Relaxed crystal structures

RbNaMg3O4 (Cm), relaxed in r2SCAN:
{"group": "Cm", "cell": {"a": 11.887, "b": 3.48, "c": 8.338, "beta": 133.82}, "sites": [["Rb", "2a", 0, 0, 0], ["Na", "2a", 0.3762, 0, 0.5611], ["Mg", "2a", 0.1975, 0, 0.8449], ["Mg", "2a", 0.6327, 0, 0.4478], ["Mg", "2a", 0.8166, 0, 0.2006], ["O", "2a", 0.1991, 0, 0.614], ["O", "2a", 0.399, 0, 0.1903], ["O", "2a", 0.6325, 0, 0.8693], ["O", "2a", 0.741, 0, 0.3442]]}

Rb2Na2TiO4 (I-42m), relaxed in r2SCAN:
{"group": "I-42m", "cell": {"a": 5.757, "c": 11.457}, "sites": [["Rb", "4e", 0, 0, 0.3016], ["Na", "4c", 0, 0.5, 0], ["Ti", "2a", 0, 0, 0], ["O", "8i", 0.1872, 0.1872, 0.0878]]}

RbNaZn3O4 (Cm), relaxed in r2SCAN:
{"group": "Cm", "cell": {"a": 11.837, "b": 3.419, "c": 8.346, "beta": 133.16}, "sites": [["Rb", "2a", 0, 0, 0], ["Na", "2a", 0.3817, 0, 0.5538], ["Zn", "2a", 0.1949, 0, 0.8325], ["Zn", "2a", 0.6376, 0, 0.4485], ["Zn", "2a", 0.8178, 0, 0.1997], ["O", "2a", 0.2142, 0, 0.6226], ["O", "2a", 0.4068, 0, 0.1977], ["O", "2a", 0.6331, 0, 0.8657], ["O", "2a", 0.7418, 0, 0.3393]]}

Rb2Cd3O4 (Cm), relaxed in r2SCAN:
{"group": "Cm", "cell": {"a": 12.432, "b": 3.753, "c": 9.142, "beta": 126.2}, "sites": [["Rb", "2a", 0, 0, 0], ["Rb", "2a", 0.3492, 0, 0.5146], ["Cd", "2a", 0.1602, 0, 0.784], ["Cd", "2a", 0.5639, 0, 0.3624], ["Cd", "2a", 0.7791, 0, 0.1333], ["O", "2a", 0.0924, 0, 0.5051], ["O", "2a", 0.357, 0, 0.0909], ["O", "2a", 0.5999, 0, 0.8404], ["O", "2a", 0.688, 0, 0.269]]}

Rb4SnO4 (P-1), relaxed in r2SCAN:
{"group": "P-1", "cell": {"a": 6.787, "b": 6.816, "c": 10.127, "alpha": 71.57, "beta": 79.09, "gamma": 66.5}, "sites": [["Rb", "2i", 0.2139, 0.4658, 0.1217], ["Rb", "2i", 0.2371, 0.2633, 0.5318], ["Rb", "2i", 0.2572, 0.9114, 0.3374], ["Rb", "2i", 0.278, 0.0065, 0.9426], ["Sn", "2i", 0.2747, 0.6564, 0.7475], ["O", "2i", 0.039, 0.7999, 0.8745], ["O", "2i", 0.1266, 0.6632, 0.5957], ["O", "2i", 0.4497, 0.3529, 0.8505], ["O", "2i", 0.4613, 0.8348, 0.6881]]}

Rb4TiO4 (P-1), relaxed in r2SCAN:
{"group": "P-1", "cell": {"a": 6.692, "b": 6.737, "c": 9.86, "alpha": 72.07, "beta": 79.43, "gamma": 66.09}, "sites": [["Rb", "2i", 0.2165, 0.4647, 0.1251], ["Rb", "2i", 0.2439, 0.2675, 0.5353], ["Rb", "2i", 0.2491, 0.9116, 0.3437], ["Rb", "2i", 0.2792, 0.007, 0.9395], ["Ti", "2i", 0.2662, 0.6571, 0.7477], ["O", "2i", 0.0522, 0.7911, 0.8722], ["O", "2i", 0.1207, 0.6685, 0.6035], ["O", "2i", 0.431, 0.3682, 0.8419], ["O", "2i", 0.4419, 0.8224, 0.6865]]}
